Relaxed surfaces of LaTiN2 (P4/nmm)

Miller indices refer to the conventional cell with roughly a = 3.9 Å, c = 7.5 Å. A slab's termination, or an adsorbate's site, needn't be the most stable one. Unless it was free, the lattice is the bulk crystal's, which may come from another functional.

A (001) slab (4 La, 8 N and 4 Ti atoms), relaxed in r2SCAN:
16
Lattice="3.8394 0 0 0 3.8394 0 0 0 28.8451" pbc="T T F"
La 0.945 0.947 7.825
N 2.865 2.866 8.013
Ti 2.865 2.866 9.891
N 2.865 0.947 10.496
N 0.945 2.866 10.497
Ti 0.946 0.946 11.183
N 0.947 0.945 13.083
La 2.867 2.864 13.246
La 0.949 0.943 15.613
N 2.869 2.862 15.776
Ti 2.87 2.861 17.676
N 2.871 0.941 18.363
N 0.951 2.86 18.362
Ti 0.951 0.941 18.968
N 0.951 0.941 20.846
La 2.871 2.86 21.034

A (103) slab (10 La, 20 N and 10 Ti atoms), relaxed in r2SCAN:
40
Lattice="3.8394 0 0 0 13.9067 0 0 0 27.4274" pbc="T T F"
N 0.96 13.443 8.362
La 2.88 12.16 8.695
N 0.96 3.202 9.014
Ti 2.88 3.196 9.449
Ti 0.96 0.957 9.521
La 0.96 5.734 9.828
N 2.88 1.408 10.067
N 0.96 10.76 10.239
La 2.88 9.041 10.89
N 2.88 4.398 11.016
N 0.96 13.839 11.297
Ti 2.88 0.189 11.706
Ti 0.96 11.835 11.74
N 0.96 7.567 11.954
La 0.96 2.841 12.157
N 2.88 12.205 12.343
La 2.88 5.887 12.93
N 2.88 1.315 13.27
N 0.96 10.609 13.381
Ti 0.96 8.569 13.608
Ti 2.88 10.892 13.819
N 2.88 8.851 14.046
N 0.96 4.239 14.157
La 0.96 13.574 14.497
N 0.96 7.256 15.084
La 2.88 2.713 15.271
N 2.88 11.894 15.474
Ti 0.96 5.365 15.721
Ti 2.88 7.626 15.688
N 2.88 5.622 16.13
N 0.96 1.156 16.411
La 0.96 10.419 16.537
N 2.88 8.701 17.189
N 0.96 4.146 17.36
La 2.88 13.726 17.6
Ti 2.88 4.597 17.906
Ti 0.96 2.358 17.979
N 2.88 2.352 18.414
La 0.96 7.301 18.732
N 2.88 6.018 19.066

A (101) slab (6 La, 12 N and 6 Ti atoms), relaxed in r2SCAN:
24
Lattice="3.8394 0 0 0 8.6874 0 0 0 25.3024" pbc="T T F"
La 0.96 5.396 7.99
N 0.96 2.667 8.316
Ti 2.88 2.849 8.704
N 0.96 7.62 9.17
N 2.88 4.666 9.518
Ti 0.96 0.75 9.665
N 2.88 1.433 10.005
La 2.88 6.901 10.64
La 0.96 3.8 11.267
N 0.96 0.429 11.692
Ti 2.88 1.097 12.027
N 0.96 6.081 12.455
N 2.88 2.81 12.848
Ti 0.96 7.794 13.275
N 2.88 8.461 13.61
La 2.88 5.091 14.035
La 0.96 1.99 14.662
N 0.96 7.457 15.297
Ti 2.88 8.141 15.637
N 0.96 4.225 15.785
N 2.88 1.271 16.132
Ti 0.96 6.042 16.598
N 2.88 6.224 16.986
La 2.88 3.495 17.313

A (102) slab (8 La, 16 N and 8 Ti atoms), relaxed in r2SCAN:
32
Lattice="3.8394 0 0 0 10.9404 0 0 0 26.0847" pbc="T T F"
N 0.96 0.14 8.337
N 0.96 3.743 8.398
La 0.96 6.322 8.68
Ti 2.88 3.826 8.813
La 2.88 9.847 8.846
Ti 0.96 1.678 9.282
N 2.88 2.193 9.779
N 2.88 5.293 10.128
N 0.96 8.536 10.588
N 0.96 0.908 11.215
La 0.96 3.966 11.527
Ti 2.88 1.235 11.558
La 2.88 7.142 11.705
Ti 0.96 9.91 11.885
N 2.88 10.323 12.377
N 2.88 2.616 12.906
N 0.96 5.791 13.179
N 0.96 9.025 13.708
Ti 2.88 9.437 14.199
La 0.96 1.265 14.379
Ti 0.96 7.172 14.527
La 2.88 4.442 14.557
N 2.88 7.499 14.87
N 2.88 10.811 15.496
N 0.96 3.114 15.957
N 0.96 6.215 16.306
Ti 2.88 6.729 16.802
La 0.96 9.501 17.239
Ti 0.96 4.581 17.271
La 2.88 2.085 17.405
N 2.88 4.664 17.687
N 2.88 8.267 17.748
